Relaxed structures: R-3m KBiS2(10-14) on Fd-3m Ge(110)

2 cells of KBiS2(10-14) on 3 of Ge(110), with [1-210] along [1-10]; the film is strained by −2.6% and −3.0% in the plane and +1.0% along its normal. The learned potential PET-MAD placed the film on the substrate, for up to three pairs of terminations. DFT then relaxed up to 6 Å on each side of the interface, with the rest of the substrate held and the rest of the film rigid, and the same atoms of each slab alone.

The strained slab of R-3m KBiS2(10-14) alone (14 Bi, 14 K and 28 S atoms), relaxed in r2SCAN+rVV10:
56
Lattice="4.0008 0 0 0 16.974 0 0 0 32" pbc="T T F"
K 0.93 8.194 6.748
K 0.93 16.68 6.749
S 2.929 2.022 6.886
S 2.93 10.51 6.886
Bi 0.927 3.848 7.081
Bi 0.928 12.334 7.081
S 2.93 5.929 7.181
S 2.93 14.415 7.182
S 0.929 3.87 9.699
S 0.929 12.357 9.699
Bi 2.93 5.919 9.871
Bi 2.93 14.406 9.872
K 2.93 1.585 9.971
K 2.93 10.072 9.971
S 0.929 7.803 10.091
S 0.929 16.29 10.091
S 2.928 5.738 12.818
S 2.928 14.225 12.818
K 0.928 3.451 12.986
Bi 0.928 7.693 12.985
K 0.928 11.938 12.986
Bi 0.928 16.18 12.985
S 2.929 1.161 13.156
S 2.929 9.648 13.156
S 0.928 7.608 15.838
S 0.928 16.095 15.838
Bi 2.928 1.075 16.005
K 2.929 5.321 16.006
Bi 2.928 9.562 16.005
K 2.929 13.808 16.006
S 0.928 3.031 16.176
S 0.928 11.518 16.176
S 2.928 0.99 18.858
S 2.928 9.477 18.858
Bi 0.928 2.945 19.025
K 0.928 7.191 19.026
Bi 0.928 11.432 19.025
K 0.928 15.678 19.026
S 2.929 4.901 19.196
S 2.929 13.387 19.196
S 0.931 2.838 21.918
S 0.931 11.325 21.918
K 2.935 0.569 22.042
K 2.935 9.056 22.042
Bi 2.932 4.723 22.157
Bi 2.932 13.21 22.157
S 0.933 6.768 22.334
S 0.933 15.255 22.334
S 2.932 4.699 24.838
S 2.932 13.186 24.838
Bi 0.924 6.798 24.955
Bi 0.924 15.285 24.955
S 2.93 0.127 25.129
S 2.93 8.614 25.129
K 0.935 2.436 25.273
K 0.935 10.923 25.273
